Relaxed structures: Fm-3m NbC(100) on Fm-3m Au(110)

6 cells of NbC(100) on 5 of Au(110), with [01-3] along [1-11]; the film is strained by +2.7% and −3.1% in the plane and +0.3% along its normal. The learned potential PET-MAD placed the film on the substrate, for up to three pairs of terminations. DFT then relaxed up to 6 Å on each side of the interface, with the rest of the substrate held and the rest of the film rigid, and the same atoms of each slab alone.

The interface (40 Au, 36 C and 36 Nb atoms), relaxed in r2SCAN+rVV10:
112
Lattice="-5.8147 4.1116 0 -2.9074 -8.2232 0 0 0 38.4" pbc="T T F"
Au -4.355 -6.171 7.373
Au -7.262 -2.059 7.373
Au -4.355 -2.059 7.373
Au -1.447 -2.059 7.373
Au -4.355 2.052 7.373
Au -5.81 -4.115 8.632
Au -2.903 -4.115 8.632
Au -5.81 -0.004 8.632
Au -2.903 -0.004 8.632
Au -5.81 4.108 8.632
Au -4.357 -6.169 10.216
Au -7.264 -2.057 10.216
Au -4.357 -2.057 10.216
Au -1.45 -2.057 10.216
Au -4.357 2.054 10.216
Au -8.72 -4.111 11.63
Au -5.813 -4.111 11.63
Au -2.906 -4.111 11.63
Au -5.813 0.001 11.63
Au -2.906 0.001 11.63
Au -4.379 -6.133 13.106
Au -4.357 -2.054 13.123
Au -1.455 -2.08 13.119
Au -7.259 -2.028 13.122
Au -4.335 2.025 13.105
Au -8.717 -4.11 14.381
Au -5.864 -4.069 14.588
Au -2.89 -4.093 14.558
Au -5.816 -0.012 14.559
Au -2.847 -0.038 14.588
Au -4.316 -6.054 15.975
Au -4.352 -2.055 16.03
Au -4.382 1.952 15.974
Au -1.469 -2.149 16.153
Au -7.23 -1.951 16.157
Au -8.709 -4.107 17.085
Au -5.957 -4.272 17.457
Au -3.06 -4.016 17.515
Au -5.632 -0.087 17.514
Au -2.739 0.169 17.455
C -6.525 -4.793 19.645
C -2.157 0.689 19.645
C -3.597 -3.419 19.677
C -7.973 -2.054 19.739
C -5.085 -0.685 19.677
C -6.525 2.062 19.738
Nb -4.318 -5.5 19.813
Nb -8.701 -4.107 19.834
Nb -5.829 -2.697 19.827
Nb -2.85 -1.406 19.826
Nb -4.366 1.395 19.813
Nb -7.25 0.003 19.855
C -4.345 -5.476 21.935
C -5.793 -2.737 21.946
C -2.888 -1.366 21.946
C -4.337 1.373 21.935
Nb -6.532 -4.794 21.981
C -8.702 -4.108 21.966
Nb -3.618 -3.43 21.993
Nb -7.968 -2.053 22.004
Nb -5.064 -0.673 21.993
C -7.248 0.004 21.974
Nb -2.149 0.69 21.981
Nb -6.528 2.06 22.003
Nb -4.339 -5.482 24.184
C -6.517 -4.793 24.22
Nb -8.701 -4.107 24.19
C -3.617 -3.421 24.223
Nb -5.793 -2.739 24.185
C -7.976 -2.053 24.24
Nb -2.887 -1.365 24.185
C -5.065 -0.682 24.223
Nb -7.248 0.004 24.194
C -2.164 0.69 24.22
Nb -4.344 1.379 24.184
C -6.52 2.061 24.24
C -4.34 -5.478 26.458
Nb -6.521 -4.793 26.458
C -8.701 -4.108 26.458
Nb -3.614 -3.422 26.458
C -5.794 -2.737 26.458
Nb -7.975 -2.052 26.458
C -2.887 -1.367 26.458
Nb -5.067 -0.681 26.458
C -7.248 0.004 26.458
Nb -2.16 0.689 26.458
C -4.34 1.375 26.458
Nb -6.521 2.06 26.458
Nb -4.341 -5.477 28.656
C -6.521 -4.793 28.714
Nb -8.702 -4.107 28.656
C -3.613 -3.423 28.714
Nb -5.794 -2.736 28.656
C -7.974 -2.052 28.714
Nb -2.887 -1.366 28.656
C -5.067 -0.682 28.714
Nb -7.248 0.005 28.656
C -2.16 0.689 28.714
Nb -4.341 1.375 28.656
C -6.521 2.059 28.714
Nb -6.519 -4.79 30.78
Nb -3.612 -3.419 30.78
Nb -7.973 -2.049 30.78
Nb -5.066 -0.678 30.78
Nb -2.158 0.692 30.78
Nb -6.519 2.063 30.78
C -4.338 -5.477 31.001
C -8.699 -4.107 31.001
C -5.792 -2.736 31.001
C -2.885 -1.365 31.001
C -7.246 0.005 31.001
C -4.338 1.376 31.001

The strained slab of Fm-3m NbC(100) alone (36 C and 36 Nb atoms), relaxed in r2SCAN+rVV10:
72
Lattice="-5.8147 4.1116 0 -2.9074 -8.2232 0 0 0 25.6" pbc="T T F"
C -6.51 -4.792 7.162
C -3.603 -3.421 7.162
C -7.964 -2.051 7.162
C -5.057 -0.68 7.162
C -2.149 0.69 7.162
C -6.51 2.061 7.162
Nb -4.33 -5.477 7.331
Nb -8.691 -4.106 7.331
Nb -5.783 -2.736 7.331
Nb -2.876 -1.365 7.331
Nb -7.237 0.005 7.331
Nb -4.33 1.376 7.331
C -4.33 -5.477 9.412
C -8.691 -4.106 9.412
C -5.783 -2.736 9.412
C -2.876 -1.365 9.412
C -7.237 0.005 9.412
C -4.33 1.376 9.412
Nb -6.51 -4.792 9.47
Nb -3.603 -3.421 9.47
Nb -7.964 -2.051 9.47
Nb -5.056 -0.68 9.47
Nb -2.149 0.691 9.47
Nb -6.51 2.061 9.47
Nb -4.33 -5.477 11.652
C -6.51 -4.792 11.704
Nb -8.691 -4.106 11.652
C -3.603 -3.421 11.704
Nb -5.783 -2.736 11.652
C -7.964 -2.051 11.704
Nb -2.876 -1.365 11.652
C -5.056 -0.68 11.704
Nb -7.237 0.005 11.652
C -2.149 0.69 11.704
Nb -4.33 1.376 11.652
C -6.51 2.061 11.704
C -4.329 -5.477 13.927
Nb -6.51 -4.792 13.927
C -8.691 -4.107 13.927
Nb -3.603 -3.421 13.927
C -5.783 -2.736 13.927
Nb -7.964 -2.051 13.927
C -2.876 -1.365 13.927
Nb -5.056 -0.68 13.927
C -7.237 0.005 13.927
Nb -2.149 0.69 13.927
C -4.329 1.376 13.927
Nb -6.51 2.061 13.927
Nb -4.33 -5.476 16.124
Nb -8.691 -4.106 16.124
Nb -5.783 -2.735 16.124
Nb -2.876 -1.365 16.124
Nb -7.237 0.006 16.124
Nb -4.33 1.377 16.124
C -6.51 -4.792 16.182
C -3.602 -3.422 16.182
C -7.963 -2.051 16.182
C -5.056 -0.681 16.182
C -2.149 0.69 16.182
C -6.51 2.061 16.182
Nb -6.508 -4.789 18.249
Nb -3.601 -3.418 18.249
Nb -7.962 -2.048 18.249
Nb -5.055 -0.677 18.249
Nb -2.147 0.694 18.249
Nb -6.508 2.064 18.249
C -4.327 -5.476 18.469
C -8.688 -4.105 18.469
C -5.781 -2.735 18.469
C -2.874 -1.364 18.469
C -7.235 0.006 18.469
C -4.327 1.377 18.469
